Relaxed crystal structures

LiScCl3 (Fddd), relaxed in r2SCAN:
{"group": "Fddd", "origin": 2, "cell": {"a": 7.401, "b": 10.134, "c": 22.368}, "sites": [["Sc", "16g", 0.125, 0.125, 0.7157], ["Li", "16g", 0.125, 0.125, 0.8763], ["Cl", "16e", 0.8558, 0.125, 0.125], ["Cl", "32h", 0.6297, 0.3806, 0.0463]]}

NaScCl3 (Fddd), relaxed in r2SCAN:
{"group": "Fddd", "origin": 2, "cell": {"a": 7.795, "b": 10.683, "c": 22.529}, "sites": [["Sc", "16g", 0.125, 0.125, 0.7143], ["Na", "16g", 0.125, 0.125, 0.0475], ["Cl", "16e", 0.8481, 0.125, 0.125], ["Cl", "32h", 0.6271, 0.3709, 0.039]]}

LiScCl3 (Fddd), relaxed in r2SCAN:
{"group": "Fddd", "origin": 2, "cell": {"a": 7.414, "b": 10.257, "c": 21.985}, "sites": [["Sc", "16g", 0.125, 0.125, 0.7138], ["Li", "16g", 0.125, 0.125, 0.0451], ["Cl", "16e", 0.866, 0.125, 0.125], ["Cl", "32h", 0.6162, 0.3801, 0.0396]]}

LiSc2Cl6 (C2/c), relaxed in r2SCAN:
{"group": "C2/c", "cell": {"a": 7.437, "b": 10.42, "c": 11.739, "beta": 108.06}, "sites": [["Sc", "8f", 0.4167, 0.8817, 0.0734], ["Li", "4e", 0, 0.7605, 0.25], ["Cl", "8f", 0.4032, 0.1252, 0.0769], ["Cl", "8f", 0.4018, 0.636, 0.0746], ["Cl", "8f", 0.2733, 0.8825, 0.2522]]}

LiScCl3 (P-1), relaxed in r2SCAN:
{"group": "P-1", "cell": {"a": 6.46, "b": 6.504, "c": 11.92, "alpha": 100.69, "beta": 98.04, "gamma": 112.06}, "sites": [["Li", "2i", 0.0351, 0.4799, 0.2461], ["Li", "2i", 0.2457, 0.2281, 0.7477], ["Sc", "2i", 0.3266, 0.0331, 0.0675], ["Sc", "2i", 0.4693, 0.2158, 0.4323], ["Cl", "2i", 0.0517, 0.2604, 0.0761], ["Cl", "2i", 0.1502, 0.88, 0.2494], ["Cl", "2i", 0.2145, 0.4428, 0.4178], ["Cl", "2i", 0.2835, 0.0211, 0.5794], ["Cl", "2i", 0.3685, 0.6315, 0.7499], ["Cl", "2i", 0.4778, 0.2356, 0.9157]]}

LiScCl3 (C2/c), relaxed in r2SCAN:
{"group": "C2/c", "cell": {"a": 10.294, "b": 7.36, "c": 12.018, "beta": 111.74}, "sites": [["Sc", "8f", 0.9294, 0.6064, 0.069], ["Li", "8f", 0.7587, 0.1197, 0.75], ["Cl", "8f", 0.1868, 0.6277, 0.0961], ["Cl", "8f", 0.6795, 0.6349, 0.0884], ["Cl", "4e", 0, 0.8475, 0.25], ["Cl", "4e", 0, 0.3829, 0.25]]}

LiSc2Cl6 (P42/mnm), relaxed in r2SCAN:
{"group": "P4_2/mnm", "cell": {"a": 6.062, "c": 11.09}, "sites": [["Li", "2a", 0, 0, 0], ["Sc", "4e", 0, 0, 0.3419], ["Cl", "4f", 0.2925, 0.2925, 0], ["Cl", "8j", 0.2983, 0.2983, 0.3321]]}

RbScCl3 (Pnma), relaxed in r2SCAN:
{"group": "Pnma", "cell": {"a": 7.27, "b": 10.333, "c": 7.208}, "sites": [["Rb", "4c", 0.0267, 0.25, 0.9895], ["Sc", "4b", 0, 0, 0.5], ["Cl", "4c", 0.502, 0.25, 0.0385], ["Cl", "8d", 0.2765, 0.0182, 0.7262]]}

MgSc2Cl6 (Fdd2), relaxed in r2SCAN:
{"group": "Fdd2", "cell": {"a": 7.334, "b": 10.262, "c": 22.331}, "sites": [["Sc", "8a", 0, 0, 0.2843], ["Sc", "8a", 0, 0, 0.4657], ["Mg", "8a", 0, 0, 0.1226], ["Cl", "16b", 0.7342, 0.0099, 0.8742], ["Cl", "16b", 0.5076, 0.2529, 0.9525], ["Cl", "16b", 0.4935, 0.7478, 0.7938]]}
